Relaxed crystal structures

Rb2NaSbBr6 (Fm-3m), relaxed in HSEsol:
{"group": "Fm-3m", "cell": {"a": 11.191}, "sites": [["Rb", "8c", 0.25, 0.25, 0.25], ["Na", "4a", 0, 0, 0], ["Sb", "4b", 0.5, 0.5, 0.5], ["Br", "24e", 0.2536, 0, 0]]}

Rb2NaBiF6 (Fm-3m), relaxed in HSEsol:
{"group": "Fm-3m", "cell": {"a": 8.954}, "sites": [["Rb", "8c", 0.25, 0.25, 0.25], ["Na", "4a", 0, 0, 0], ["Bi", "4b", 0.5, 0.5, 0.5], ["F", "24e", 0.2509, 0, 0]]}

RbTlZn2F6 (Fm-3m), relaxed in HSEsol:
{"group": "Fm-3m", "cell": {"a": 8.173}, "sites": [["Rb", "4a", 0, 0, 0], ["Tl", "4b", 0.5, 0.5, 0.5], ["Zn", "8c", 0.25, 0.25, 0.25], ["F", "24d", 0, 0.25, 0.25]]}

RbTlTa2O6 (Fm-3m), relaxed in HSEsol:
{"group": "Fm-3m", "cell": {"a": 8.01}, "sites": [["Rb", "4a", 0, 0, 0], ["Tl", "4b", 0.5, 0.5, 0.5], ["Ta", "8c", 0.25, 0.25, 0.25], ["O", "24d", 0, 0.25, 0.25]]}

RbBiHf2O6 (R3), relaxed in HSEsol:
{"group": "R3", "cell": {"a": 5.801, "c": 14.551}, "sites": [["Rb", "3a", 0, 0, 0.012], ["Bi", "3a", 0, 0, 0.5536], ["Hf", "3a", 0, 0, 0.2534], ["Hf", "3a", 0, 0, 0.7674], ["O", "9b", 0.5333, 0.0247, -0.0074], ["O", "9b", 0.4455, 0.001, 0.5045]]}

RbBiHf2O6 (Amm2), relaxed in HSEsol:
{"group": "Amm2", "cell": {"a": 8.215, "b": 5.765, "c": 5.913}, "sites": [["Rb", "2a", 0, 0, 0], ["Bi", "2b", 0.5, 0, 0.0988], ["Hf", "4c", 0.2459, 0, 0.505], ["O", "2a", 0, 0, 0.4964], ["O", "2b", 0.5, 0, 0.4588], ["O", "8f", 0.2772, 0.2352, 0.225]]}

RbLaHf2O6 (Amm2), relaxed in HSEsol:
{"group": "Amm2", "cell": {"a": 8.224, "b": 5.765, "c": 5.79}, "sites": [["Rb", "2a", 0, 0, 0], ["La", "2b", 0.5, 0, 0.0323], ["Hf", "4c", 0.2482, 0, 0.5021], ["O", "2a", 0, 0, 0.4971], ["O", "2b", 0.5, 0, 0.4783], ["O", "8f", 0.2832, 0.2473, 0.2442]]}

RbLaHf2O6 (R3), relaxed in HSEsol:
{"group": "R3", "cell": {"a": 5.769, "c": 14.283}, "sites": [["Rb", "3a", 0, 0, 0.012], ["La", "3a", 0, 0, 0.5299], ["Hf", "3a", 0, 0, 0.2609], ["Hf", "3a", 0, 0, 0.7622], ["O", "9b", 0.5348, 0.0126, 0.0021], ["O", "9b", 0.418, 0.0006, 0.5075]]}

RbBiHf2O6 (P4mm), relaxed in HSEsol:
{"group": "P4mm", "cell": {"a": 5.857, "c": 4.117}, "sites": [["Rb", "1a", 0, 0, 0.04], ["Bi", "1b", 0.5, 0.5, 0.2104], ["Hf", "2c", 0.5, 0, 0.558], ["O", "2c", 0.5, 0, 0.0368], ["O", "4d", 0.2685, 0.2685, 0.5057]]}

RbBiHf2O6 (Pmm2), relaxed in HSEsol:
{"group": "Pmm2", "cell": {"a": 4.084, "b": 8.252, "c": 4.148}, "sites": [["Rb", "1a", 0, 0, 0], ["Bi", "1b", 0, 0.5, 0.1345], ["Hf", "2h", 0.5, 0.2445, 0.5079], ["O", "1c", 0.5, 0, 0.4884], ["O", "1d", 0.5, 0.5, 0.4148], ["O", "2g", 0, 0.2879, 0.4621], ["O", "2h", 0.5, 0.2612, 0.9845]]}

RbBiHf2O6 (Amm2), relaxed in HSEsol:
{"group": "Amm2", "cell": {"a": 4.045, "b": 8.342, "c": 8.307}, "sites": [["Rb", "2a", 0, 0, 0], ["Bi", "2a", 0, 0, 0.4335], ["Hf", "4e", 0.5, 0.2388, 0.7484], ["O", "2b", 0.5, 0, 0.2952], ["O", "2b", 0.5, 0, 0.7581], ["O", "4d", 0, 0.2103, 0.273], ["O", "4e", 0.5, 0.2471, 0.5101]]}

RbBiHf2O6 (Cm), relaxed in HSEsol:
{"group": "Cm", "cell": {"a": 8.356, "b": 8.247, "c": 4.085, "beta": 91.31}, "sites": [["Rb", "2a", 0, 0, 0], ["Bi", "2a", 0.4367, 0, 0.103], ["Hf", "4b", 0.2439, 0.2613, 0.5081], ["O", "2a", 0.261, 0, 0.4768], ["O", "2a", 0.7741, 0, 0.4888], ["O", "4b", 0.004, 0.2811, 0.4718], ["O", "4b", 0.2679, 0.221, 0.998]]}
